Relaxed structures: Fm-3m BaF2(111) on F-43m InP(111)A

4 cells of BaF2(111) on 4 of InP(111)A, with [1-10] along [10-1]; the film is strained by −4.4% and −4.4% in the plane and +4.1% along its normal. The learned potential PET-MAD placed the film on the substrate, for up to three pairs of terminations. DFT then relaxed up to 6 Å on each side of the interface, with the rest of the substrate held and the rest of the film rigid, and the same atoms of each slab alone.

The interface (24 Ba, 48 F, 28 In and 28 P atoms), relaxed in r2SCAN+rVV10:
128
Lattice="8.3241 0 0 4.162 7.2089 0 0 0 60.48" pbc="T T F"
In 2.091 1.187 7.849
P 10.403 6.005 8.927
P 4.055 2.339 9.144
P 8.444 2.329 9.136
P 6.247 6.134 9.148
In 6.249 3.601 9.661
In 10.407 3.769 10.07
In 8.472 7.127 10.075
In 12.339 7.119 10.072
P 6.243 3.603 12.355
P 2.084 3.61 12.6
P 4.159 7.205 12.599
P 8.328 7.207 12.601
In 2.081 1.202 13.369
In 6.243 1.202 13.369
In 4.162 4.806 13.369
In 8.324 4.806 13.369
P 2.081 1.202 15.917
P 6.243 1.202 15.917
P 4.162 4.806 15.917
P 8.324 4.806 15.917
In 4.162 2.403 16.767
In 8.324 2.403 16.767
In 6.243 6.007 16.767
In 10.405 6.007 16.767
P 4.162 2.403 19.316
P 8.324 2.403 19.316
P 6.243 6.007 19.316
P 10.405 6.007 19.316
In 0 0 20.165
In 4.162 0 20.165
In 2.081 3.604 20.165
In 6.243 3.604 20.165
P 0 0 22.714
P 4.162 0 22.714
P 2.081 3.604 22.714
P 6.243 3.604 22.714
In 2.081 1.202 23.564
In 6.243 1.202 23.564
In 4.162 4.806 23.564
In 8.324 4.806 23.564
P 2.076 1.2 26.105
P 6.254 1.204 26.104
P 4.168 4.815 26.103
P 8.335 4.812 26.144
In 4.163 2.405 26.905
In 8.326 2.385 27
In 6.228 6.019 26.999
In 10.436 6.026 27.005
P 4.155 2.401 29.495
P 8.32 2.128 29.568
P 6.002 6.143 29.567
P 10.682 6.169 29.574
In 6.377 3.684 29.764
In 10.263 3.701 29.765
In 8.335 7.04 29.765
F 6.25 3.61 32.106
F 10.4 3.613 32.107
F 8.327 7.202 32.107
F 0.002 0.003 32.503
Ba 4.162 2.405 33.114
Ba 8.325 2.388 33.125
Ba 6.229 6.018 33.126
Ba 10.422 6.019 33.129
F 2.124 1.228 34.131
F 6.201 1.23 34.132
F 4.163 4.758 34.132
F 8.325 4.808 34.128
F 4.16 2.404 35.829
F 8.323 2.401 35.824
F 6.239 6.011 35.824
F 10.407 6.011 35.825
Ba 2.08 1.203 36.837
Ba 6.24 1.204 36.837
Ba 4.16 4.806 36.837
Ba 8.322 4.807 36.831
F 4.16 0.001 37.837
F 8.322 0.001 37.837
F 6.241 3.606 37.837
F 10.403 3.606 37.837
F 2.079 1.203 39.552
F 6.241 1.203 39.552
F 4.16 4.807 39.552
F 8.322 4.807 39.552
Ba 4.16 0.001 40.545
Ba 8.322 0.001 40.545
Ba 6.241 3.606 40.545
Ba 10.403 3.606 40.545
F 4.16 2.404 41.537
F 8.322 2.404 41.537
F 6.241 6.009 41.537
F 10.403 6.009 41.537
F 4.16 0.001 43.252
F 8.322 0.001 43.252
F 6.241 3.606 43.252
F 10.403 3.606 43.252
Ba 4.16 2.404 44.245
Ba 8.322 2.404 44.245
Ba 6.241 6.009 44.245
Ba 10.403 6.009 44.245
F 2.079 1.203 45.237
F 6.241 1.203 45.237
F 4.16 4.807 45.237
F 8.322 4.807 45.237
F 4.16 2.404 46.952
F 8.322 2.404 46.952
F 6.241 6.009 46.952
F 10.403 6.009 46.952
Ba 2.074 1.202 47.953
Ba 6.236 1.202 47.953
Ba 4.154 4.806 47.953
Ba 8.317 4.806 47.953
F 4.161 0.002 48.959
F 8.323 0.002 48.959
F 6.242 3.607 48.959
F 10.404 3.607 48.959
F 2.078 1.198 50.643
F 6.24 1.198 50.643
F 4.159 4.803 50.643
F 8.321 4.803 50.643
Ba 6.238 3.599 51.654
Ba 10.4 3.599 51.654
Ba 8.319 7.203 51.654
Ba 12.482 7.203 51.654
F 4.16 2.401 52.614
F 8.322 2.401 52.614
F 6.241 6.005 52.614
F 10.403 6.005 52.614

The strained slab of Fm-3m BaF2(111) alone (24 Ba and 48 F atoms), relaxed in r2SCAN+rVV10:
72
Lattice="8.3241 0 0 4.162 7.2089 0 0 0 33.6" pbc="T T F"
F 6.235 3.602 6.58
F 10.397 3.602 6.58
F 8.316 7.206 6.58
F 12.479 7.206 6.58
Ba 4.153 2.4 7.539
Ba 8.315 2.4 7.539
Ba 6.234 6.004 7.539
Ba 10.396 6.004 7.539
F 2.074 1.199 8.551
F 6.236 1.199 8.551
F 4.155 4.803 8.551
F 8.317 4.803 8.551
F 4.155 2.402 10.237
F 8.317 2.402 10.237
F 6.236 6.007 10.237
F 10.398 6.007 10.237
Ba 2.073 1.2 11.242
Ba 6.235 1.2 11.242
Ba 4.154 4.804 11.242
Ba 8.316 4.804 11.242
F 4.155 -0.001 12.243
F 8.318 -0.001 12.243
F 6.236 3.604 12.243
F 10.399 3.604 12.243
F 2.075 1.201 13.958
F 6.237 1.201 13.958
F 4.156 4.805 13.958
F 8.318 4.805 13.958
Ba 4.155 -0.001 14.951
Ba 8.317 -0.001 14.951
Ba 6.236 3.604 14.951
Ba 10.399 3.604 14.951
F 4.155 2.402 15.944
F 8.318 2.402 15.944
F 6.237 6.007 15.944
F 10.399 6.007 15.944
F 4.156 -0.001 17.659
F 8.318 -0.001 17.659
F 6.237 3.604 17.659
F 10.399 3.604 17.659
Ba 4.155 2.402 18.651
Ba 8.317 2.402 18.651
Ba 6.236 6.007 18.651
Ba 10.399 6.007 18.651
F 2.075 1.201 19.644
F 6.236 1.201 19.644
F 4.155 4.805 19.644
F 8.318 4.805 19.644
F 4.156 2.402 21.359
F 8.318 2.402 21.359
F 6.237 6.007 21.359
F 10.399 6.007 21.359
Ba 2.069 1.2 22.36
Ba 6.231 1.2 22.36
Ba 4.15 4.805 22.36
Ba 8.312 4.805 22.36
F 4.156 0.001 23.366
F 8.318 0.001 23.366
F 6.237 3.605 23.366
F 10.399 3.605 23.366
F 2.074 1.196 25.049
F 6.236 1.196 25.049
F 4.155 4.801 25.049
F 8.317 4.801 25.049
Ba 6.234 3.597 26.061
Ba 10.396 3.597 26.061
Ba 8.315 7.201 26.061
Ba 12.477 7.201 26.061
F 4.155 2.399 27.02
F 8.318 2.399 27.02
F 6.236 6.003 27.02
F 10.399 6.003 27.02

The interface (24 Ba, 48 F, 28 In and 28 P atoms), relaxed in r2SCAN+rVV10:
128
Lattice="8.3241 0 0 4.162 7.2089 0 0 0 60.48" pbc="T T F"
P 4.209 2.432 7.905
P 8.28 2.431 7.902
P 6.242 5.951 7.902
In 0.385 0.223 9.003
In 3.786 0.215 8.996
In 2.081 3.165 9.002
In 6.245 3.604 8.978
P 6.245 3.603 11.539
P 10.407 3.626 11.512
P 8.344 7.197 11.511
P 12.468 7.197 11.513
In 2.082 1.201 12.378
In 6.243 1.217 12.363
In 4.178 4.798 12.363
In 8.311 4.798 12.362
P 2.081 1.202 14.919
P 6.243 1.202 14.919
P 4.162 4.806 14.919
P 8.324 4.806 14.919
In 4.162 2.403 15.768
In 8.324 2.403 15.768
In 6.243 6.007 15.768
In 10.405 6.007 15.768
P 4.162 2.403 18.317
P 8.324 2.403 18.317
P 6.243 6.007 18.317
P 10.405 6.007 18.317
In 0 0 19.166
In 4.162 0 19.166
In 2.081 3.604 19.166
In 6.243 3.604 19.166
P 0 0 21.715
P 4.162 0 21.715
P 2.081 3.604 21.715
P 6.243 3.604 21.715
In 2.081 1.202 22.565
In 6.243 1.202 22.565
In 4.162 4.806 22.565
In 8.324 4.806 22.565
P 2.081 1.202 25.113
P 6.243 1.202 25.113
P 4.162 4.806 25.113
P 8.324 4.806 25.113
In 4.162 2.377 25.884
In 6.262 6.019 25.891
In 10.384 6.02 25.886
In 8.322 2.401 26.184
P 4.165 2.348 28.394
P 6.266 6.023 28.404
P 10.359 6.039 28.398
P 8.317 2.401 28.956
In 8.309 7.201 29.161
In 2.268 3.713 29.445
In 6.042 3.707 29.482
In 4.15 6.987 29.484
P 4.136 4.793 30.908
F 8.318 7.207 31.455
F 8.318 0.25 32.264
F 6.45 3.483 32.274
F 10.208 3.497 32.385
Ba 4.15 2.446 33.113
Ba 6.192 5.984 33.094
Ba 10.432 5.985 33.11
Ba 8.308 2.399 33.469
F 2.191 1.117 34.188
F 6.107 1.128 34.201
F 8.302 4.953 34.187
F 4.157 4.81 34.256
F 4.14 2.408 35.88
F 6.215 5.998 35.878
F 10.393 5.995 35.88
F 8.303 2.397 36.032
Ba 2.084 1.18 36.917
Ba 6.196 1.181 36.92
Ba 4.142 4.801 36.908
Ba 8.302 4.829 36.916
F 6.221 3.598 37.914
F 10.383 3.598 37.914
F 8.302 7.203 37.914
F 12.464 7.203 37.914
F 2.059 1.195 39.629
F 6.221 1.195 39.629
F 4.14 4.8 39.629
F 8.302 4.8 39.629
Ba 6.221 3.598 40.622
Ba 10.383 3.598 40.622
Ba 8.302 7.202 40.622
Ba 12.464 7.202 40.622
F 4.14 2.397 41.615
F 8.302 2.397 41.615
F 6.221 6.001 41.615
F 10.383 6.001 41.615
F 6.221 3.598 43.329
F 10.383 3.598 43.329
F 8.302 7.202 43.329
F 12.464 7.202 43.329
Ba 4.14 2.397 44.322
Ba 8.302 2.397 44.322
Ba 6.221 6.001 44.322
Ba 10.383 6.001 44.322
F 2.059 1.195 45.315
F 6.221 1.195 45.315
F 4.14 4.8 45.315
F 8.302 4.8 45.315
F 4.14 2.397 47.03
F 8.302 2.397 47.03
F 6.221 6.001 47.03
F 10.383 6.001 47.03
Ba 2.053 1.194 48.031
Ba 6.215 1.194 48.031
Ba 4.134 4.799 48.031
Ba 8.296 4.799 48.031
F 6.221 3.599 49.037
F 10.383 3.599 49.037
F 8.303 7.204 49.037
F 12.464 7.204 49.037
F 2.058 1.19 50.72
F 6.22 1.19 50.72
F 4.139 4.795 50.72
F 8.301 4.795 50.72
Ba 6.218 3.591 51.732
Ba 10.38 3.591 51.732
Ba 8.299 7.196 51.732
Ba 12.461 7.196 51.732
F 4.14 2.393 52.691
F 8.302 2.393 52.691
F 6.221 5.998 52.691
F 10.383 5.998 52.691
